Relaxed point defects in YAlSi (Cmcm)

Each is one defect in a periodic cell, named by the atoms that it adds and removes. Nearby atoms may have rearranged, and its site needn't be the most stable one. Unless it was free, the lattice is the bulk crystal's, which may come from another functional.

One interstitial H atom (Al4HSi4Y4), relaxed in r2SCAN with the lattice free:
13
Lattice="1.995 5.1916 0 3.9894 0.0003 5.737 3.9894 0.0003 -5.7371" pbc="T T T"
H 5.971 4.094 -4.316
Al 3.985 0.045 -2.809
Y 1.99 2.002 -1.472
Si 3.987 4.123 -1.45
Y 5.979 2.003 -1.423
Si 7.976 4.123 -1.444
Al 5.98 5.184 -0.008
Si 2 1.031 1.421
Si 5.965 1.038 1.421
Y 3.962 3.183 1.421
Y 7.995 3.174 1.421
Al 5.98 5.184 2.85
Al 3.985 0.045 5.651

One interstitial F atom (Al24FSi24Y24), relaxed in r2SCAN with the lattice free:
73
Lattice="0 0.0121 11.4574 0 -10.3351 5.7178 11.9956 0 0" pbc="T T T"
Y 2.043 -2.027 1.404
Y 6.017 -2.014 1.41
Y 9.991 -2.027 1.404
Al 0.019 -0.281 2.77
Si 0.019 -6.184 4.279
Si 4.018 -6.18 4.276
Si 8.015 -6.18 4.276
Y 0.019 -3.148 4.294
Y 4.01 -3.142 4.279
Y 8.023 -3.142 4.279
Si 2.005 -0.992 4.293
Si 6.017 -1.012 4.272
Si 10.028 -0.992 4.293
Al 2.018 -5.165 5.711
Al 6.017 -5.162 5.706
Al 10.015 -5.165 5.711
Al 0.019 -0.079 5.829
Si 2.109 -9.347 7.036
Si 9.925 -9.347 7.036
Si 6.017 -9.307 7.118
Y 0.019 -7.168 7.137
Y 4.013 -7.172 7.138
Y 8.02 -7.172 7.138
Si 0.019 -4.144 7.148
Si 4.024 -4.145 7.139
Si 8.01 -4.145 7.139
Y 6.017 -1.996 7.139
Y 2.034 -2.027 7.161
Y 10 -2.027 7.161
Al 4.034 -10.32 8.565
Al 8 -10.32 8.565
Al 2.015 -5.156 8.576
Al 6.017 -5.162 8.569
Al 10.018 -5.156 8.576
Al 0.019 0.001 8.598
F 0.019 -8.819 8.931
Y 2.053 -8.286 10.017
Y 6.017 -8.308 9.996
Y 9.98 -8.286 10.017
Si 4.021 -6.168 10.008
Si 8.013 -6.168 10.008
Y 0.019 -3.129 10.018
Y 4.031 -3.145 10.001
Y 8.003 -3.145 10.001
Si 2.022 -1.01 10.007
Si 6.017 -1.011 9.989
Si 10.011 -1.01 10.007
Si 0.019 -6.082 10.051
Al 4.024 -10.316 11.429
Al 8.01 -10.316 11.429
Al 6.017 -5.152 11.442
Al 2.025 -5.134 11.452
Al 10.009 -5.134 11.452
Si 2.02 -9.304 12.86
Si 6.017 -9.306 12.859
Si 10.014 -9.304 12.86
Y 0.019 -7.16 12.87
Y 4.02 -7.165 12.871
Y 8.014 -7.165 12.871
Si 0.019 -4.125 12.886
Si 4.026 -4.136 12.873
Si 8.007 -4.136 12.873
Al 4.016 -10.318 14.296
Al 8.018 -10.318 14.296
Al 6.017 -5.153 14.309
Al 2.015 -5.148 14.306
Al 10.019 -5.148 14.306
Y 2.021 -8.305 15.708
Y 6.017 -8.303 15.722
Y 10.012 -8.305 15.708
Al 4.037 -10.32 17.138
Al 7.996 -10.32 17.138
Al 0.019 -10.316 17.168

One interstitial O atom (Al24OSi24Y24), relaxed in r2SCAN with the lattice free:
73
Lattice="0 0 -11.4361 0 10.3832 5.7181 11.9758 0 0" pbc="T T T"
Si 1.997 0.955 -10.014
Si 5.996 1.009 -10.014
Si 9.974 1.009 -10.014
Y 5.994 2.014 -7.155
Y 9.975 2.014 -7.155
Si 0.03 4.142 -7.159
Si 3.963 4.142 -7.159
Y 4.005 7.208 -7.16
Y 11.964 7.208 -7.16
Y 1.997 1.966 -7.111
Si 7.985 4.162 -7.149
Y 7.985 7.207 -7.15
Al 7.985 0.025 -5.73
Al 1.997 5.176 -5.718
Al 5.982 5.183 -5.732
Al 9.987 5.183 -5.732
Si 1.997 1.01 -4.296
Si 5.984 1.043 -4.296
Si 9.985 1.043 -4.296
Y 0 3.174 -4.296
Y 3.993 3.174 -4.296
Y 7.985 3.183 -4.296
Si 4 6.219 -4.296
Si 7.985 6.212 -4.296
Si 11.97 6.219 -4.296
Y 1.997 8.349 -4.296
Y 5.997 8.359 -4.296
Y 9.972 8.359 -4.296
Al 7.985 0.025 -2.861
Al 1.997 5.176 -2.873
Al 5.982 5.183 -2.86
Al 9.987 5.183 -2.86
Al 3.997 10.362 -2.859
Al 7.985 10.377 -2.863
Al 11.972 10.362 -2.859
Y 1.997 1.966 -1.481
Y 5.994 2.014 -1.437
Y 9.975 2.014 -1.437
Si 0.03 4.142 -1.433
Si 3.963 4.142 -1.433
Si 7.985 4.162 -1.442
Y 4.005 7.208 -1.432
Y 7.985 7.207 -1.442
Y 11.964 7.208 -1.432
Si 1.997 9.331 -1.434
Si 5.994 9.352 -1.438
Si 9.975 9.352 -1.438
Al 1.997 5.273 -0.052
Al 5.99 5.188 -0.005
Al 9.979 5.188 -0.005
Al 3.997 10.373 -0.008
Al 11.972 10.373 -0.008
Y 4.009 3.156 1.422
Y 7.985 3.172 1.422
Y 11.96 3.156 1.422
O 1.997 4.196 1.422
Si 7.985 6.22 1.422
Si 4.099 6.334 1.422
Si 11.87 6.334 1.422
Y 1.997 8.329 1.422
Y 6.03 8.407 1.422
Y 9.939 8.407 1.422
Al 5.99 5.188 2.85
Al 9.979 5.188 2.85
Al 1.997 5.273 2.896
Al 3.997 10.373 2.852
Al 11.972 10.373 2.852
Si 1.997 9.331 4.279
Si 5.994 9.352 4.282
Si 9.975 9.352 4.282
Al 3.997 10.362 5.704
Al 7.985 10.377 5.708
Al 11.972 10.362 5.704

One interstitial Ni atom (Al24NiSi24Y24), relaxed in r2SCAN with the lattice free:
73
Lattice="0 0 -11.4871 0 10.4037 5.7436 12.0054 0 0" pbc="T T T"
Ni 3.994 0.842 -10.055
Si 9.997 1.033 -10.055
Si 1.83 1.103 -10.055
Si 6.158 1.103 -10.055
Al 9.997 5.197 -8.608
Y 2.029 1.976 -7.213
Y 5.959 1.976 -7.213
Y 9.997 2.019 -7.167
Si 7.99 4.148 -7.174
Si 12.003 4.148 -7.174
Si 3.994 4.164 -7.171
Y 3.994 7.159 -7.211
Y 8.019 7.191 -7.181
Y 11.975 7.191 -7.181
Al 8.01 0.018 -5.742
Al 11.984 0.018 -5.742
Al 1.993 5.203 -5.742
Al 5.995 5.203 -5.742
Al 9.997 5.191 -5.737
Si 1.975 1.039 -4.311
Si 6.013 1.039 -4.311
Si 9.997 1.061 -4.311
Y 0.002 3.195 -4.311
Y 3.994 3.191 -4.311
Y 7.986 3.195 -4.311
Si 0.001 6.254 -4.311
Si 3.994 6.257 -4.311
Si 7.987 6.254 -4.311
Y 2.02 8.442 -4.311
Y 5.969 8.442 -4.311
Y 9.997 8.375 -4.311
Al 8.01 0.018 -2.88
Al 11.984 0.018 -2.88
Al 1.993 5.203 -2.88
Al 5.995 5.203 -2.88
Al 9.997 5.191 -2.885
Al 8.013 10.402 -2.863
Al 11.981 10.402 -2.863
Al 3.994 10.08 -2.475
Y 9.997 2.019 -1.455
Si 3.994 4.164 -1.452
Y 2.029 1.976 -1.41
Y 5.959 1.976 -1.41
Si 7.99 4.148 -1.448
Si 12.003 4.148 -1.448
Y 3.994 7.159 -1.411
Y 8.019 7.191 -1.442
Y 11.975 7.191 -1.442
Si 1.933 9.298 -1.369
Si 6.055 9.298 -1.369
Si 9.997 9.365 -1.438
Al 1.956 5.219 -0.011
Al 6.032 5.219 -0.011
Al 9.997 5.197 -0.014
Al 3.994 10.383 0.101
Y 8.03 3.226 1.433
Y 11.964 3.226 1.433
Y 3.994 3.4 1.433
Si 8.025 6.244 1.433
Si 11.969 6.244 1.433
Si 3.994 6.282 1.433
Y 1.955 8.365 1.433
Y 6.033 8.365 1.433
Y 9.997 8.417 1.433
Al 3.994 10.383 2.764
Al 1.956 5.219 2.876
Al 6.032 5.219 2.876
Si 1.933 9.298 4.234
Si 6.055 9.298 4.234
Si 9.997 9.365 4.303
Al 3.994 10.08 5.34
Al 8.013 10.402 5.728
Al 11.981 10.402 5.728

One interstitial Be atom (Al24BeSi24Y24), relaxed in r2SCAN with the lattice free:
73
Lattice="0 0.041 -11.499 0 10.3863 5.714 11.9746 0 0" pbc="T T T"
Si 2.101 1.193 -10.15
Si 9.892 1.193 -10.15
Si 5.997 1.086 -10.06
Al 0.009 0.498 -9.17
Al 4.01 0.041 -8.624
Al 7.983 0.041 -8.624
Al 2.012 5.245 -8.63
Al 9.981 5.245 -8.63
Al 5.997 5.25 -8.616
Y 1.951 1.959 -7.21
Y 5.997 2.046 -7.187
Y 10.043 1.958 -7.21
Si 0.009 4.177 -7.208
Si 3.987 4.176 -7.196
Si 8.007 4.176 -7.196
Y 0.009 7.234 -7.194
Y 4.002 7.232 -7.192
Y 7.992 7.232 -7.192
Al 2.005 5.231 -5.764
Al 5.997 5.239 -5.763
Al 9.988 5.231 -5.764
Al 4.011 0.03 -5.733
Al 7.982 0.03 -5.733
Al 0.009 0.224 -5.412
Si 2.049 1.109 -4.274
Si 5.997 1.071 -4.311
Si 9.944 1.109 -4.274
Y 4.017 3.239 -4.333
Y 7.976 3.239 -4.333
Y 0.009 3.256 -4.317
Si 0.009 6.277 -4.325
Si 3.985 6.295 -4.327
Si 8.008 6.295 -4.327
Y 5.997 8.417 -4.34
Y 1.94 8.494 -4.29
Y 10.053 8.494 -4.29
Al 2.03 5.211 -2.896
Al 5.997 5.226 -2.908
Al 9.963 5.211 -2.896
Al 0.009 0.012 -2.822
Be 0.009 9.675 -1.701
Y 2.039 2.046 -1.466
Y 9.954 2.046 -1.466
Si 0.009 4.146 -1.466
Si 4.023 4.176 -1.455
Si 7.97 4.176 -1.455
Si 5.997 9.378 -1.468
Y 5.997 2.009 -1.445
Y 0.009 7.047 -1.423
Y 4.029 7.194 -1.449
Y 7.965 7.194 -1.449
Si 2.104 9.275 -1.428
Si 9.889 9.275 -1.428
Al 0.009 0.01 -0.178
Al 2.047 5.204 -0.01
Al 5.997 5.216 -0.009
Al 9.946 5.204 -0.01
Y 4.036 3.232 1.43
Y 7.957 3.232 1.43
Y 0.009 3.298 1.374
Si 0.009 6.264 1.441
Si 4.006 6.254 1.434
Si 7.987 6.254 1.434
Y 2.014 8.399 1.428
Y 5.997 8.401 1.423
Y 9.98 8.399 1.428
Al 4.013 10.393 2.846
Al 7.98 10.393 2.846
Si 2.025 9.343 4.28
Si 5.997 9.339 4.283
Si 9.968 9.343 4.28
Al 4.021 10.376 5.706
Al 7.972 10.376 5.706

One interstitial Co atom (Al24CoSi24Y24), relaxed in r2SCAN with the lattice free:
73
Lattice="0 0 -11.4876 0 10.4 5.7438 12.0031 0 0" pbc="T T T"
Si 1.997 1.021 -10.069
Si 5.994 1.041 -10.064
Si 10.004 1.041 -10.064
Y 1.997 1.806 -7.183
Y 6.039 1.968 -7.183
Y 9.959 1.968 -7.183
Si 4.149 4.088 -7.183
Si 11.849 4.088 -7.183
Si 7.999 4.16 -7.183
Co 1.997 4.291 -7.183
Y 0.028 7.141 -7.183
Y 3.967 7.141 -7.183
Y 7.999 7.216 -7.183
Al 3.997 10.384 -5.751
Al 12.001 10.384 -5.751
Al 6.013 5.186 -5.735
Al 9.985 5.186 -5.735
Al 1.997 5.489 -5.367
Si 1.997 1.021 -4.297
Si 5.994 1.041 -4.302
Si 10.004 1.041 -4.302
Y 0.04 3.213 -4.347
Y 3.954 3.213 -4.347
Y 7.999 3.167 -4.292
Si 7.999 6.224 -4.312
Y 1.997 8.424 -4.281
Y 6.02 8.397 -4.312
Y 9.978 8.397 -4.312
Si 4.053 6.293 -4.24
Si 11.945 6.293 -4.24
Al 7.999 -0.001 -2.865
Al 6.01 5.173 -2.869
Al 9.988 5.173 -2.869
Al 4.034 10.371 -2.884
Al 7.999 10.396 -2.886
Al 11.964 10.371 -2.884
Al 1.997 5.218 -2.775
Y 1.997 1.994 -1.439
Y 5.981 1.995 -1.439
Y 10.017 1.995 -1.439
Si 7.999 4.124 -1.439
Si 4.012 4.152 -1.439
Si 11.986 4.152 -1.439
Y 4.036 7.232 -1.439
Y 7.999 7.174 -1.439
Y 11.961 7.232 -1.439
Si 1.997 9.314 -1.439
Si 6.029 9.347 -1.439
Si 9.969 9.347 -1.439
Al 1.997 5.218 -0.103
Al 7.999 -0.001 -0.014
Al 6.01 5.173 -0.01
Al 9.988 5.173 -0.01
Al 4.034 10.371 0.005
Al 7.999 10.396 0.007
Al 11.964 10.371 0.005
Y 7.999 3.167 1.414
Si 7.999 6.224 1.433
Si 4.053 6.293 1.361
Si 11.945 6.293 1.361
Y 1.997 8.424 1.402
Y 6.02 8.397 1.433
Y 9.978 8.397 1.433
Y 0.04 3.213 1.468
Y 3.954 3.213 1.468
Al 1.997 5.489 2.488
Al 6.013 5.186 2.857
Al 9.985 5.186 2.857
Al 3.997 10.384 2.873
Al 12.001 10.384 2.873
Si 1.997 9.326 4.304
Si 5.988 9.333 4.304
Si 10.01 9.333 4.304
